Relaxed structures from a DFT study of an adlayer of dmap on Cu(111)

They can include metastable forms and reference structures, such as a clean host or a free molecule. Learned potentials proposed many of the starting structures, and made any amorphous part.

A slab (C5Cu100H12NO), relaxed in rev-vdW-DF2 with the first 50 atoms held:
119
Lattice="12.7551 0 0 -6.3776 11.0463 0 0 0 27.5" pbc="T T F"
Cu 1.275 0.736 6
Cu 3.826 0.736 6
Cu 6.378 0.736 6
Cu 8.929 0.736 6
Cu 11.48 0.736 6
Cu 0 2.946 6
Cu 2.551 2.946 6
Cu 5.102 2.946 6
Cu 7.653 2.946 6
Cu 10.204 2.946 6
Cu -1.276 5.155 6
Cu 1.275 5.155 6
Cu 3.826 5.155 6
Cu 6.378 5.155 6
Cu 8.929 5.155 6
Cu -2.551 7.364 6
Cu 0 7.364 6
Cu 2.551 7.364 6
Cu 5.102 7.364 6
Cu 7.653 7.364 6
Cu -3.827 9.573 6
Cu -1.276 9.573 6
Cu 1.275 9.573 6
Cu 3.826 9.573 6
Cu 6.378 9.573 6
Cu 0 0 8.083
Cu 2.551 0 8.083
Cu 5.102 0 8.083
Cu 7.653 0 8.083
Cu 10.204 0 8.083
Cu -1.276 2.209 8.083
Cu 1.276 2.209 8.083
Cu 3.826 2.209 8.083
Cu 6.378 2.209 8.083
Cu 8.929 2.209 8.083
Cu -2.551 4.418 8.083
Cu 0 4.418 8.083
Cu 2.551 4.418 8.083
Cu 5.102 4.418 8.083
Cu 7.653 4.418 8.083
Cu -3.827 6.628 8.083
Cu -1.276 6.628 8.083
Cu 1.275 6.628 8.083
Cu 3.826 6.628 8.083
Cu 6.378 6.628 8.083
Cu -5.102 8.837 8.083
Cu -2.551 8.837 8.083
Cu 0 8.837 8.083
Cu 2.551 8.837 8.083
Cu 5.102 8.837 8.083
Cu -0.007 1.478 10.138
Cu 7.657 1.479 10.132
Cu 10.204 1.479 10.149
Cu -1.282 3.686 10.145
Cu 1.27 3.681 10.142
Cu 3.825 3.684 10.14
Cu 6.379 3.68 10.139
Cu 8.931 3.683 10.141
Cu -0.005 5.89 10.145
Cu 5.101 5.892 10.149
Cu 7.653 5.887 10.144
Cu 1.275 8.102 10.145
Cu 6.372 8.104 10.144
Cu 2.551 10.317 10.141
Cu 5.092 10.319 10.143
Cu 2.571 1.453 10.192
Cu 5.077 1.458 10.19
Cu -2.554 5.909 10.177
Cu 2.548 5.892 10.152
Cu -3.819 8.104 10.161
Cu -1.287 8.106 10.165
Cu 3.823 8.104 10.153
Cu -5.1 10.305 10.155
Cu -2.553 10.32 10.2
Cu -0.009 10.305 10.159
Cu 8.936 0.747 12.211
Cu 11.464 0.747 12.22
Cu 1.229 0.761 12.194
Cu 6.42 0.767 12.177
Cu 10.198 2.949 12.216
Cu -0.012 2.952 12.21
Cu 2.538 2.971 12.182
Cu 5.108 2.974 12.189
Cu 7.655 2.954 12.206
Cu -1.27 5.14 12.219
Cu 6.367 5.149 12.216
Cu 8.911 5.135 12.211
Cu 1.274 5.152 12.217
Cu 3.822 5.159 12.213
Cu 0.038 7.341 12.19
Cu 7.601 7.336 12.18
Cu 2.556 7.363 12.221
Cu 5.084 7.362 12.217
Cu -3.949 9.607 12.205
Cu -1.172 9.622 12.221
Cu 1.31 9.575 12.208
Cu 3.819 9.579 12.216
Cu 6.326 9.578 12.207
Cu -2.561 7.283 12.264
Cu 3.83 0.77 12.43
O -2.566 8.934 13.507
N 3.865 0.619 14.697
H 3.666 2.726 14.797
H -4.269 10.53 14.849
H -0.552 10.844 14.81
H 5.739 1.573 14.865
H 2.126 1.823 14.852
C -2.654 9.115 14.922
H -4.549 8.081 15.124
C 5.252 0.648 15.204
C 3.171 1.828 15.193
C -3.237 10.49 15.242
H -3.112 7.037 15.291
H -1.63 9.028 15.334
C -3.527 8.026 15.533
H 5.264 0.617 16.312
H 3.192 1.86 16.3
H -3.29 10.589 16.348
H -3.578 8.125 16.627

A slab (C5Cu100H12NO), relaxed in rev-vdW-DF2 with the first 50 atoms held:
119
Lattice="12.7551 0 0 -6.3776 11.0463 0 0 0 27.5" pbc="T T F"
Cu 1.275 0.736 6
Cu 3.826 0.736 6
Cu 6.378 0.736 6
Cu 8.929 0.736 6
Cu 11.48 0.736 6
Cu 0 2.946 6
Cu 2.551 2.946 6
Cu 5.102 2.946 6
Cu 7.653 2.946 6
Cu 10.204 2.946 6
Cu -1.276 5.155 6
Cu 1.275 5.155 6
Cu 3.826 5.155 6
Cu 6.378 5.155 6
Cu 8.929 5.155 6
Cu -2.551 7.364 6
Cu 0 7.364 6
Cu 2.551 7.364 6
Cu 5.102 7.364 6
Cu 7.653 7.364 6
Cu -3.827 9.573 6
Cu -1.276 9.573 6
Cu 1.275 9.573 6
Cu 3.826 9.573 6
Cu 6.378 9.573 6
Cu 0 0 8.083
Cu 2.551 0 8.083
Cu 5.102 0 8.083
Cu 7.653 0 8.083
Cu 10.204 0 8.083
Cu -1.276 2.209 8.083
Cu 1.276 2.209 8.083
Cu 3.826 2.209 8.083
Cu 6.378 2.209 8.083
Cu 8.929 2.209 8.083
Cu -2.551 4.418 8.083
Cu 0 4.418 8.083
Cu 2.551 4.418 8.083
Cu 5.102 4.418 8.083
Cu 7.653 4.418 8.083
Cu -3.827 6.628 8.083
Cu -1.276 6.628 8.083
Cu 1.275 6.628 8.083
Cu 3.826 6.628 8.083
Cu 6.378 6.628 8.083
Cu -5.102 8.837 8.083
Cu -2.551 8.837 8.083
Cu 0 8.837 8.083
Cu 2.551 8.837 8.083
Cu 5.102 8.837 8.083
Cu -0.006 1.471 10.144
Cu 5.101 1.474 10.149
Cu 7.653 1.469 10.145
Cu 1.276 3.685 10.144
Cu 6.373 3.685 10.145
Cu 2.552 5.899 10.141
Cu 5.092 5.9 10.143
Cu 1.278 8.106 10.133
Cu 3.825 8.106 10.149
Cu 6.37 8.106 10.138
Cu -5.108 10.308 10.141
Cu -2.553 10.312 10.14
Cu 0.001 10.307 10.14
Cu 2.553 10.311 10.141
Cu 5.095 10.313 10.144
Cu 2.549 1.474 10.151
Cu 10.201 1.49 10.176
Cu -1.287 3.687 10.164
Cu 3.824 3.685 10.153
Cu 8.936 3.686 10.162
Cu -2.553 5.902 10.202
Cu -0.008 5.886 10.159
Cu 7.656 5.886 10.155
Cu -3.807 8.081 10.191
Cu -1.301 8.085 10.191
Cu 1.274 0.734 12.217
Cu 3.822 0.741 12.213
Cu 6.367 0.73 12.216
Cu 8.911 0.716 12.213
Cu 11.485 0.72 12.218
Cu 0.039 2.921 12.185
Cu 2.556 2.945 12.221
Cu 5.085 2.943 12.217
Cu 7.601 2.917 12.184
Cu -1.169 5.206 12.22
Cu 1.312 5.157 12.207
Cu 3.819 5.161 12.216
Cu 6.326 5.158 12.209
Cu 8.805 5.19 12.211
Cu 0.041 7.394 12.18
Cu 2.557 7.374 12.212
Cu 5.086 7.374 12.219
Cu 7.604 7.388 12.192
Cu -3.839 9.6 12.18
Cu -1.271 9.601 12.189
Cu 1.276 9.581 12.205
Cu 3.82 9.576 12.216
Cu 6.365 9.579 12.208
Cu 10.193 2.86 12.262
Cu -2.553 7.397 12.434
O -2.559 4.505 13.498
N -2.552 7.275 14.707
H -0.496 6.734 14.8
H -4.41 8.301 14.825
H -2.968 9.354 14.771
C -2.614 4.665 14.915
H 8.531 6.062 14.93
H -0.829 8.473 14.912
H -0.433 4.748 15.08
C -1.182 7.479 15.22
C -3.375 8.416 15.175
H 9.362 3.971 15.294
C -3.175 6.051 15.272
H -1.152 3.159 15.387
C -1.291 4.24 15.542
H -1.164 7.415 16.326
H -3.37 8.467 16.282
H -3.185 6.135 16.38
H -1.283 4.438 16.624

A slab (C5Cu100H12NO), relaxed in rev-vdW-DF2 with the first 50 atoms held:
119
Lattice="12.7551 0 0 -6.3776 11.0463 0 0 0 27.5" pbc="T T F"
Cu 1.275 0.736 6
Cu 3.826 0.736 6
Cu 6.378 0.736 6
Cu 8.929 0.736 6
Cu 11.48 0.736 6
Cu 0 2.946 6
Cu 2.551 2.946 6
Cu 5.102 2.946 6
Cu 7.653 2.946 6
Cu 10.204 2.946 6
Cu -1.276 5.155 6
Cu 1.275 5.155 6
Cu 3.826 5.155 6
Cu 6.378 5.155 6
Cu 8.929 5.155 6
Cu -2.551 7.364 6
Cu 0 7.364 6
Cu 2.551 7.364 6
Cu 5.102 7.364 6
Cu 7.653 7.364 6
Cu -3.827 9.573 6
Cu -1.276 9.573 6
Cu 1.275 9.573 6
Cu 3.826 9.573 6
Cu 6.378 9.573 6
Cu 0 0 8.083
Cu 2.551 0 8.083
Cu 5.102 0 8.083
Cu 7.653 0 8.083
Cu 10.204 0 8.083
Cu -1.276 2.209 8.083
Cu 1.276 2.209 8.083
Cu 3.826 2.209 8.083
Cu 6.378 2.209 8.083
Cu 8.929 2.209 8.083
Cu -2.551 4.418 8.083
Cu 0 4.418 8.083
Cu 2.551 4.418 8.083
Cu 5.102 4.418 8.083
Cu 7.653 4.418 8.083
Cu -3.827 6.628 8.083
Cu -1.276 6.628 8.083
Cu 1.275 6.628 8.083
Cu 3.826 6.628 8.083
Cu 6.378 6.628 8.083
Cu -5.102 8.837 8.083
Cu -2.551 8.837 8.083
Cu 0 8.837 8.083
Cu 2.551 8.837 8.083
Cu 5.102 8.837 8.083
Cu 2.549 1.477 10.145
Cu 7.651 1.478 10.143
Cu 3.825 3.687 10.142
Cu 6.371 3.687 10.144
Cu -2.559 5.893 10.143
Cu 0.005 5.893 10.143
Cu 2.557 5.893 10.138
Cu 5.1 5.889 10.146
Cu 7.643 5.892 10.14
Cu -3.83 8.102 10.149
Cu 1.277 8.102 10.147
Cu 3.828 8.098 10.133
Cu 6.37 8.1 10.134
Cu -5.104 10.313 10.138
Cu -0.003 10.312 10.15
Cu 2.55 10.313 10.138
Cu -0.023 1.467 10.204
Cu 5.1 1.476 10.152
Cu 10.23 1.47 10.211
Cu -1.275 3.676 10.165
Cu 1.263 3.674 10.167
Cu 8.939 3.673 10.166
Cu -1.277 8.103 10.151
Cu -2.55 10.312 10.151
Cu 5.098 10.347 10.201
Cu 1.318 0.713 12.189
Cu 3.834 0.735 12.221
Cu 6.362 0.736 12.217
Cu 8.879 0.714 12.182
Cu 2.585 2.948 12.211
Cu 0.103 2.999 12.237
Cu 5.097 2.952 12.216
Cu 7.608 2.952 12.211
Cu 10.091 3.008 12.242
Cu -1.278 5.215 12.171
Cu 1.296 5.191 12.199
Cu 3.827 5.161 12.214
Cu 6.365 5.162 12.218
Cu 8.897 5.193 12.207
Cu -2.559 7.378 12.218
Cu 0.002 7.378 12.215
Cu 2.55 7.364 12.211
Cu 5.094 7.358 12.201
Cu 7.644 7.365 12.208
Cu 3.794 9.536 12.175
Cu 6.399 9.542 12.171
Cu -3.819 9.568 12.213
Cu -1.279 9.575 12.217
Cu 1.26 9.566 12.211
Cu 11.472 0.587 12.536
O -1.284 2.431 13.549
H 5.58 8.962 14.827
H -5.733 10.009 14.93
N 5.174 11.034 14.907
H 9.518 0.594 15.03
C -1.278 2.479 14.979
H 3.41 9.887 14.961
H 0.485 3.727 15.146
H -1.056 4.627 15.087
H 0.453 1.231 15.179
H 10.423 2.509 15.313
C 5.991 9.873 15.287
C 3.796 10.83 15.376
C -0.609 1.206 15.48
C -0.565 3.723 15.481
H 6.006 9.739 16.389
H 3.755 10.778 16.484
H -0.651 1.172 16.59
H -0.587 3.77 16.581

A slab (C10Cu100H24N2O2), relaxed in rev-vdW-DF2 with the first 50 atoms held:
138
Lattice="12.7551 0 0 -6.3776 11.0463 0 0 0 27.5" pbc="T T F"
Cu 1.275 0.736 6
Cu 3.826 0.736 6
Cu 6.378 0.736 6
Cu 8.929 0.736 6
Cu 11.48 0.736 6
Cu 0 2.946 6
Cu 2.551 2.946 6
Cu 5.102 2.946 6
Cu 7.653 2.946 6
Cu 10.204 2.946 6
Cu -1.276 5.155 6
Cu 1.275 5.155 6
Cu 3.826 5.155 6
Cu 6.378 5.155 6
Cu 8.929 5.155 6
Cu -2.551 7.364 6
Cu 0 7.364 6
Cu 2.551 7.364 6
Cu 5.102 7.364 6
Cu 7.653 7.364 6
Cu -3.827 9.573 6
Cu -1.276 9.573 6
Cu 1.275 9.573 6
Cu 3.826 9.573 6
Cu 6.378 9.573 6
Cu 0 0 8.083
Cu 2.551 0 8.083
Cu 5.102 0 8.083
Cu 7.653 0 8.083
Cu 10.204 0 8.083
Cu -1.276 2.209 8.083
Cu 1.276 2.209 8.083
Cu 3.826 2.209 8.083
Cu 6.378 2.209 8.083
Cu 8.929 2.209 8.083
Cu -2.551 4.418 8.083
Cu 0 4.418 8.083
Cu 2.551 4.418 8.083
Cu 5.102 4.418 8.083
Cu 7.653 4.418 8.083
Cu -3.827 6.628 8.083
Cu -1.276 6.628 8.083
Cu 1.275 6.628 8.083
Cu 3.826 6.628 8.083
Cu 6.378 6.628 8.083
Cu -5.102 8.837 8.083
Cu -2.551 8.837 8.083
Cu 0 8.837 8.083
Cu 2.551 8.837 8.083
Cu 5.102 8.837 8.083
Cu 0.007 1.477 10.134
Cu 2.551 1.473 10.143
Cu 5.093 1.472 10.142
Cu 1.28 3.687 10.131
Cu 3.817 3.683 10.125
Cu 6.378 3.669 10.146
Cu 0.002 5.895 10.123
Cu 5.096 5.907 10.146
Cu -3.827 8.109 10.132
Cu -1.273 8.104 10.13
Cu -2.557 10.314 10.144
Cu -0.006 10.308 10.132
Cu 7.651 1.477 10.153
Cu 10.187 1.481 10.161
Cu -1.286 3.676 10.161
Cu 8.925 3.691 10.203
Cu -2.575 5.879 10.186
Cu 2.551 5.921 10.183
Cu 7.67 5.871 10.175
Cu 1.304 8.093 10.177
Cu 3.813 8.098 10.188
Cu 6.361 8.108 10.156
Cu -5.12 10.304 10.178
Cu 2.555 10.328 10.181
Cu 5.099 10.3 10.154
Cu 3.807 0.735 12.221
Cu 6.313 0.71 12.185
Cu 1.292 0.757 12.219
Cu 11.521 0.769 12.15
Cu 2.542 2.943 12.209
Cu 5.052 2.933 12.206
Cu 0.035 2.956 12.213
Cu 7.534 2.971 12.208
Cu 10.302 3.003 12.235
Cu 1.266 5.141 12.187
Cu 3.811 5.111 12.178
Cu 6.351 5.144 12.181
Cu -1.238 5.185 12.177
Cu 5.102 7.261 12.219
Cu -2.539 7.393 12.189
Cu -0.02 7.37 12.175
Cu 7.681 7.368 12.15
Cu -3.812 9.578 12.219
Cu -1.292 9.572 12.215
Cu 1.223 9.576 12.193
Cu 3.753 9.629 12.204
Cu 8.886 0.701 12.259
Cu 6.443 9.619 12.267
Cu 8.939 5.185 12.412
Cu 2.523 7.339 12.411
O 5.016 8.794 13.545
O 8.907 2.334 13.552
N 8.959 5.07 14.725
N 2.694 7.361 14.732
H 4.416 6.122 14.826
H 7.236 6.292 14.821
H 0.801 6.425 14.816
H -3.971 7.179 14.792
H 2.747 9.446 14.845
H 7.19 3.958 14.853
H -1.848 4.232 14.855
H 2.862 5.267 14.891
H -1.92 6.008 14.884
H 0.757 8.208 14.869
C 8.787 2.526 14.958
C 4.794 8.809 14.95
H 6.868 1.529 15.125
H 4.688 10.969 15.087
C -2.415 5.092 15.238
C 3.396 6.166 15.231
C 8.272 6.291 15.19
C 1.301 7.318 15.218
H 8.276 0.46 15.332
C 8.215 3.91 15.266
C 3.314 8.595 15.264
H 6.322 10.297 15.308
H 9.799 2.428 15.399
H 5.395 7.993 15.4
C 5.258 10.139 15.536
C 7.879 1.459 15.559
H -2.406 5.077 16.348
H 3.437 6.167 16.341
H 8.266 6.339 16.299
H 1.275 7.285 16.327
H 8.146 4.013 16.371
H 3.192 8.611 16.37
H 5.123 10.163 16.629
H 7.806 1.568 16.652

A slab (C10Cu100H24N2O2), relaxed in rev-vdW-DF2 with the first 50 atoms held:
138
Lattice="12.7551 0 0 -6.3776 11.0463 0 0 0 27.5" pbc="T T F"
Cu 1.275 0.736 6
Cu 3.826 0.736 6
Cu 6.378 0.736 6
Cu 8.929 0.736 6
Cu 11.48 0.736 6
Cu 0 2.946 6
Cu 2.551 2.946 6
Cu 5.102 2.946 6
Cu 7.653 2.946 6
Cu 10.204 2.946 6
Cu -1.276 5.155 6
Cu 1.275 5.155 6
Cu 3.826 5.155 6
Cu 6.378 5.155 6
Cu 8.929 5.155 6
Cu -2.551 7.364 6
Cu 0 7.364 6
Cu 2.551 7.364 6
Cu 5.102 7.364 6
Cu 7.653 7.364 6
Cu -3.827 9.573 6
Cu -1.276 9.573 6
Cu 1.275 9.573 6
Cu 3.826 9.573 6
Cu 6.378 9.573 6
Cu 0 0 8.083
Cu 2.551 0 8.083
Cu 5.102 0 8.083
Cu 7.653 0 8.083
Cu 10.204 0 8.083
Cu -1.276 2.209 8.083
Cu 1.276 2.209 8.083
Cu 3.826 2.209 8.083
Cu 6.378 2.209 8.083
Cu 8.929 2.209 8.083
Cu -2.551 4.418 8.083
Cu 0 4.418 8.083
Cu 2.551 4.418 8.083
Cu 5.102 4.418 8.083
Cu 7.653 4.418 8.083
Cu -3.827 6.628 8.083
Cu -1.276 6.628 8.083
Cu 1.275 6.628 8.083
Cu 3.826 6.628 8.083
Cu 6.378 6.628 8.083
Cu -5.102 8.837 8.083
Cu -2.551 8.837 8.083
Cu 0 8.837 8.083
Cu 2.551 8.837 8.083
Cu 5.102 8.837 8.083
Cu -1.291 3.681 10.147
Cu 6.388 3.681 10.139
Cu -0.001 5.896 10.122
Cu 2.551 5.901 10.137
Cu 5.1 5.894 10.128
Cu -1.277 8.097 10.134
Cu 1.277 8.101 10.141
Cu 3.821 8.103 10.143
Cu 6.374 8.095 10.135
Cu 0.002 10.306 10.136
Cu 5.094 10.309 10.136
Cu 0.006 1.468 10.151
Cu 2.548 1.487 10.199
Cu 5.088 1.47 10.154
Cu 7.663 1.482 10.151
Cu 10.185 1.485 10.156
Cu 1.295 3.673 10.172
Cu 3.795 3.679 10.172
Cu 8.928 3.696 10.196
Cu -2.578 5.882 10.177
Cu 7.674 5.874 10.177
Cu -3.829 8.122 10.167
Cu -5.094 10.314 10.163
Cu -2.563 10.316 10.166
Cu 2.547 10.328 10.176
Cu 6.367 0.706 12.171
Cu 11.469 0.711 12.178
Cu 1.173 0.769 12.213
Cu 3.907 0.783 12.227
Cu -0.003 2.973 12.183
Cu 5.092 2.982 12.166
Cu 7.553 2.985 12.205
Cu 10.29 2.999 12.223
Cu -1.244 5.188 12.17
Cu 1.274 5.19 12.175
Cu 3.822 5.192 12.192
Cu 6.341 5.183 12.188
Cu -2.534 7.375 12.196
Cu 0.004 7.367 12.211
Cu 2.546 7.369 12.216
Cu 5.086 7.362 12.215
Cu 7.628 7.366 12.182
Cu -1.245 9.545 12.192
Cu 1.268 9.547 12.218
Cu 6.33 9.541 12.182
Cu 3.819 9.551 12.223
Cu 8.917 0.654 12.261
Cu -3.836 9.5 12.27
Cu 2.55 2.989 12.411
Cu 8.931 5.186 12.409
O 2.534 0.105 13.549
O 8.915 2.292 13.531
N 2.58 2.85 14.733
N 8.977 5 14.742
H 4.535 2.032 14.838
H -1.828 4.168 14.835
H 2.383 4.956 14.813
H -3.957 7.1 14.814
H 0.828 1.714 14.867
C 8.827 2.457 14.942
H 4.448 3.807 14.886
H 7.218 3.877 14.877
H 0.845 4.054 14.853
H -1.9 5.943 14.89
H 7.249 6.218 14.877
C 2.443 0.302 14.956
H 6.939 1.411 15.118
C 3.965 2.882 15.235
C 1.885 4.06 15.212
C -2.391 5.022 15.237
C 8.293 6.214 15.224
H -5.826 10.307 15.156
H 8.375 0.374 15.301
C 1.856 1.677 15.272
C 8.247 3.83 15.278
H 3.465 0.22 15.376
H 9.85 2.365 15.359
H -4.386 9.277 15.354
C 7.955 1.361 15.543
C -4.809 10.266 15.579
H 3.985 2.856 16.345
H 1.89 4.101 16.321
H -2.367 4.992 16.347
H 8.311 6.262 16.333
H 1.792 1.775 16.379
H 8.19 3.919 16.386
H 7.89 1.458 16.638
H -4.87 10.382 16.672

A slab (C10Cu100H24N2O2), relaxed in rev-vdW-DF2 with the first 50 atoms held:
138
Lattice="12.7551 0 0 -6.3776 11.0463 0 0 0 27.5" pbc="T T F"
Cu 1.275 0.736 6
Cu 3.826 0.736 6
Cu 6.378 0.736 6
Cu 8.929 0.736 6
Cu 11.48 0.736 6
Cu 0 2.946 6
Cu 2.551 2.946 6
Cu 5.102 2.946 6
Cu 7.653 2.946 6
Cu 10.204 2.946 6
Cu -1.276 5.155 6
Cu 1.275 5.155 6
Cu 3.826 5.155 6
Cu 6.378 5.155 6
Cu 8.929 5.155 6
Cu -2.551 7.364 6
Cu 0 7.364 6
Cu 2.551 7.364 6
Cu 5.102 7.364 6
Cu 7.653 7.364 6
Cu -3.827 9.573 6
Cu -1.276 9.573 6
Cu 1.275 9.573 6
Cu 3.826 9.573 6
Cu 6.378 9.573 6
Cu 0 0 8.083
Cu 2.551 0 8.083
Cu 5.102 0 8.083
Cu 7.653 0 8.083
Cu 10.204 0 8.083
Cu -1.276 2.209 8.083
Cu 1.276 2.209 8.083
Cu 3.826 2.209 8.083
Cu 6.378 2.209 8.083
Cu 8.929 2.209 8.083
Cu -2.551 4.418 8.083
Cu 0 4.418 8.083
Cu 2.551 4.418 8.083
Cu 5.102 4.418 8.083
Cu 7.653 4.418 8.083
Cu -3.827 6.628 8.083
Cu -1.276 6.628 8.083
Cu 1.275 6.628 8.083
Cu 3.826 6.628 8.083
Cu 6.378 6.628 8.083
Cu -5.102 8.837 8.083
Cu -2.551 8.837 8.083
Cu 0 8.837 8.083
Cu 2.551 8.837 8.083
Cu 5.102 8.837 8.083
Cu 0.007 1.477 10.134
Cu 2.551 1.473 10.143
Cu 5.093 1.472 10.142
Cu 1.279 3.687 10.131
Cu 3.817 3.683 10.125
Cu 6.378 3.67 10.145
Cu 0.001 5.896 10.123
Cu 5.096 5.908 10.146
Cu -3.826 8.109 10.132
Cu -1.273 8.104 10.13
Cu -2.557 10.314 10.144
Cu -0.006 10.308 10.132
Cu 7.65 1.477 10.153
Cu 10.187 1.482 10.161
Cu -1.286 3.676 10.161
Cu 8.925 3.692 10.203
Cu -2.575 5.879 10.186
Cu 2.551 5.921 10.183
Cu 7.67 5.871 10.175
Cu 1.304 8.093 10.177
Cu 3.813 8.098 10.188
Cu 6.361 8.108 10.156
Cu -5.12 10.305 10.178
Cu 2.555 10.328 10.181
Cu 5.099 10.3 10.154
Cu 11.521 0.77 12.15
Cu 7.681 7.369 12.15
Cu 3.807 0.735 12.221
Cu 6.313 0.71 12.185
Cu 1.292 0.758 12.218
Cu 2.542 2.943 12.209
Cu 5.052 2.933 12.206
Cu 0.034 2.956 12.213
Cu 7.534 2.972 12.208
Cu 10.301 3.004 12.236
Cu 1.266 5.141 12.187
Cu 3.811 5.111 12.178
Cu 6.35 5.144 12.18
Cu -1.238 5.185 12.177
Cu 5.102 7.262 12.22
Cu -2.539 7.393 12.189
Cu -0.019 7.37 12.175
Cu -3.812 9.578 12.219
Cu -1.292 9.572 12.216
Cu 1.223 9.576 12.193
Cu 3.752 9.63 12.204
Cu 8.886 0.701 12.259
Cu 6.443 9.619 12.267
Cu 8.938 5.186 12.412
Cu 2.523 7.339 12.411
O 5.015 8.797 13.546
O 8.906 2.335 13.552
N 8.953 5.072 14.724
N 2.699 7.358 14.733
H 4.431 6.132 14.823
H 7.229 6.292 14.817
H 0.814 6.407 14.819
H -3.979 7.181 14.79
H 2.739 9.443 14.842
H 7.187 3.959 14.851
H -1.852 4.237 14.857
H 2.884 5.265 14.891
H -1.926 6.012 14.885
H 0.756 8.19 14.871
C 8.784 2.528 14.958
C 4.79 8.819 14.951
H 6.866 1.529 15.123
H 4.67 10.978 15.074
C -2.421 5.096 15.238
C 3.411 6.168 15.23
C 8.265 6.292 15.188
C 1.307 7.304 15.22
H 8.275 0.462 15.333
C 8.211 3.912 15.264
C 3.31 8.596 15.263
H 6.308 10.319 15.305
H 9.796 2.431 15.401
H 5.396 8.01 15.406
C 5.244 10.155 15.53
C 7.877 1.461 15.559
H -2.413 5.082 16.348
H 3.454 6.169 16.34
H 8.257 6.341 16.297
H 1.283 7.27 16.329
H 8.139 4.015 16.37
H 3.188 8.614 16.369
H 5.105 10.185 16.622
H 7.802 1.57 16.652

A slab (C10Cu100H24N2O2), relaxed in rev-vdW-DF2 with the first 50 atoms held:
138
Lattice="12.7551 0 0 -6.3776 11.0463 0 0 0 27.5" pbc="T T F"
Cu 1.275 0.736 6
Cu 3.826 0.736 6
Cu 6.378 0.736 6
Cu 8.929 0.736 6
Cu 11.48 0.736 6
Cu 0 2.946 6
Cu 2.551 2.946 6
Cu 5.102 2.946 6
Cu 7.653 2.946 6
Cu 10.204 2.946 6
Cu -1.276 5.155 6
Cu 1.275 5.155 6
Cu 3.826 5.155 6
Cu 6.378 5.155 6
Cu 8.929 5.155 6
Cu -2.551 7.364 6
Cu 0 7.364 6
Cu 2.551 7.364 6
Cu 5.102 7.364 6
Cu 7.653 7.364 6
Cu -3.827 9.573 6
Cu -1.276 9.573 6
Cu 1.275 9.573 6
Cu 3.826 9.573 6
Cu 6.378 9.573 6
Cu 0 0 8.083
Cu 2.551 0 8.083
Cu 5.102 0 8.083
Cu 7.653 0 8.083
Cu 10.204 0 8.083
Cu -1.276 2.209 8.083
Cu 1.276 2.209 8.083
Cu 3.826 2.209 8.083
Cu 6.378 2.209 8.083
Cu 8.929 2.209 8.083
Cu -2.551 4.418 8.083
Cu 0 4.418 8.083
Cu 2.551 4.418 8.083
Cu 5.102 4.418 8.083
Cu 7.653 4.418 8.083
Cu -3.827 6.628 8.083
Cu -1.276 6.628 8.083
Cu 1.275 6.628 8.083
Cu 3.826 6.628 8.083
Cu 6.378 6.628 8.083
Cu -5.102 8.837 8.083
Cu -2.551 8.837 8.083
Cu 0 8.837 8.083
Cu 2.551 8.837 8.083
Cu 5.102 8.837 8.083
Cu -0.003 1.486 10.143
Cu 6.372 3.688 10.135
Cu 8.925 3.688 10.136
Cu -0.004 5.873 10.148
Cu 2.539 5.89 10.142
Cu 5.098 5.893 10.126
Cu 7.652 5.898 10.144
Cu -3.834 8.1 10.143
Cu -1.284 8.101 10.134
Cu 6.38 8.1 10.138
Cu -5.106 10.313 10.127
Cu -2.563 10.316 10.135
Cu 2.545 1.506 10.178
Cu 5.117 1.464 10.167
Cu 7.648 1.462 10.169
Cu 10.189 1.469 10.156
Cu -1.262 3.691 10.154
Cu 1.283 3.678 10.196
Cu 3.796 3.674 10.177
Cu -2.537 5.882 10.174
Cu 1.271 8.111 10.151
Cu 3.829 8.131 10.169
Cu 0.003 10.32 10.162
Cu 2.56 10.306 10.2
Cu 5.079 10.292 10.169
Cu 1.275 0.699 12.179
Cu 3.808 0.724 12.195
Cu 11.494 0.72 12.168
Cu 8.997 0.802 12.233
Cu -0.017 2.844 12.221
Cu 5.108 2.967 12.183
Cu 7.641 2.997 12.189
Cu 10.173 2.964 12.176
Cu 1.35 5.232 12.205
Cu 3.856 5.18 12.185
Cu 6.374 5.171 12.21
Cu 8.9 5.171 12.221
Cu -2.582 7.378 12.218
Cu -0.038 7.378 12.166
Cu 2.573 7.367 12.179
Cu 5.121 7.358 12.18
Cu 7.647 7.368 12.22
Cu 1.243 9.477 12.207
Cu -3.844 9.569 12.215
Cu -1.333 9.558 12.181
Cu 6.393 9.561 12.19
Cu 6.306 0.778 12.27
Cu -1.351 5.192 12.261
Cu 2.574 2.941 12.415
Cu 3.852 9.562 12.41
O 0.089 4.379 13.531
O 1.346 10.976 13.548
N 3.728 9.654 14.749
H 4.402 2.253 14.82
N 2.446 3.049 14.755
H 5.461 8.443 14.837
H 10.365 0.713 14.855
H 2.423 0.95 14.925
H 0.814 1.7 14.87
H 4.317 4.032 14.858
C 0.267 4.373 14.943
H 2.272 5.129 14.887
H 3.919 7.549 14.854
H 1.877 8.689 14.869
H 5.483 10.799 14.91
C 1.444 10.79 14.956
H 0.24 6.53 15.133
H -0.393 9.648 15.116
C 3.843 3.11 15.223
C 4.433 8.449 15.225
H 5.782 0.359 15.316
C 1.833 1.812 15.266
C 1.749 4.241 15.287
H -1.357 5.758 15.288
C 2.348 9.601 15.279
C 4.439 10.84 15.254
H 8.244 0.671 15.39
H -0.297 3.512 15.353
C -0.293 5.657 15.545
C 0.06 10.554 15.551
H 3.888 3.089 16.332
H 4.46 8.424 16.334
H 1.8 1.815 16.377
H 1.851 4.252 16.395
H 2.392 9.495 16.386
H 4.422 10.87 16.364
H -0.193 5.661 16.642
H 0.109 10.439 16.645
